Relaxed structures from a DFT study of CF2 adsorbed on Si(100)-(2×1), with one F on each dimer atom

They can include metastable forms and reference structures, such as a clean host or a free molecule. Learned potentials proposed many of the starting structures, and made any amorphous part.

A slab (CF10H16Si56), relaxed in r2SCAN+rVV10 with the first 32 atoms held:
83
Lattice="10.8715 0 0 0 10.8715 0 0 0 27" pbc="T T F"
H 0.805 0.805 5.004
H 6.24 0.804 5
H 1.912 1.912 5.004
H 7.35 1.914 5
H 3.523 3.523 5.004
H 8.957 3.522 5
H 4.63 4.63 5.004
H 10.068 4.632 5
H 0.804 6.24 5
H 6.241 6.241 5.004
H 7.348 7.348 5.004
H 1.914 7.35 5
H 3.522 8.957 5
H 8.959 8.959 5.004
H 4.632 10.068 5
H 10.066 10.066 5.004
Si 0 0 5.927
Si 5.436 0 5.927
Si 2.718 2.718 5.927
Si 8.154 2.718 5.927
Si 0 5.436 5.927
Si 5.436 5.436 5.927
Si 2.718 8.154 5.927
Si 8.154 8.154 5.927
Si 4.077 1.359 7.286
Si 9.513 1.359 7.286
Si 1.359 4.077 7.286
Si 6.795 4.077 7.286
Si 4.077 6.795 7.286
Si 9.513 6.795 7.286
Si 1.359 9.513 7.286
Si 6.795 9.513 7.286
Si 8.136 0.018 8.644
Si 5.459 2.696 8.642
Si 10.86 2.734 8.642
Si 8.166 5.42 8.642
Si 2.696 5.458 8.642
Si 0.018 8.136 8.645
Si 5.42 8.165 8.642
Si 2.734 10.86 8.642
Si 1.366 1.366 9.95
Si 4.077 4.077 9.922
Si 6.788 6.788 9.949
Si 9.513 9.513 9.937
Si 9.513 4.077 10.047
Si 4.077 9.513 10.047
Si 6.797 1.357 10.071
Si 1.358 6.797 10.071
Si 0.002 0.002 11.268
Si 2.736 2.736 11.273
Si 5.419 5.418 11.273
Si 8.153 8.153 11.268
Si 8.172 2.72 11.445
Si 10.854 5.434 11.445
Si 2.721 8.172 11.445
Si 5.434 10.854 11.445
Si 9.569 1.305 12.737
Si 4.016 1.385 12.711
Si 1.385 4.016 12.711
Si 6.77 4.139 12.71
Si 4.139 6.77 12.71
Si 9.458 6.849 12.736
Si 6.849 9.457 12.736
Si 1.306 9.568 12.736
Si 2.215 0.499 13.948
Si 0.5 2.214 13.948
Si 7.655 5.94 13.948
Si 5.941 7.655 13.948
Si 10.37 8.656 13.937
Si 8.656 10.37 13.937
Si 5.273 2.882 14
Si 2.882 5.273 14
C 4.079 4.078 14.944
F 6.084 2.072 15.116
F 2.072 6.084 15.115
F 2.618 0.105 15.443
F 0.105 2.618 15.444
F 8.05 5.536 15.443
F 5.537 8.049 15.443
F 10.736 8.29 15.449
F 8.29 10.736 15.449
F 3.294 3.294 15.785
F 4.867 4.866 15.78
